Relaxed surfaces of GaAl3P4 (P-43m)

Miller indices refer to the conventional cell with roughly a = 5.5 Å. A slab's termination, or an adsorbate's site, needn't be the most stable one. Unless it was free, the lattice is the bulk crystal's, which may come from another functional.

A (100) slab (9 Al, 3 Ga and 12 P atoms), relaxed in r2SCAN with the first 10 atoms held:
24
Lattice="5.4736 0 0 0 5.4736 0 0 0 30.3609" pbc="T T F"
Ga 0 0 12.444
Al 2.737 2.737 12.444
P 1.37 1.37 13.813
P 4.104 4.104 13.813
Al 2.737 0 15.18
Al 0 2.737 15.18
P 4.104 1.37 16.548
P 1.37 4.104 16.548
Ga 0 0 17.917
Al 2.737 2.737 17.917
Ga 0 0 8.092
P 1.533 1.533 8.263
P 3.941 3.941 8.263
Al 2.737 0 9.697
Al 0 2.737 9.697
P 4.105 1.368 11.077
P 1.368 4.105 11.077
P 1.373 1.373 19.286
P 4.101 4.101 19.286
Al 2.737 0 20.671
Al 0 2.737 20.671
P 4.283 1.191 22.093
P 1.191 4.283 22.093
Al 2.737 2.737 22.166
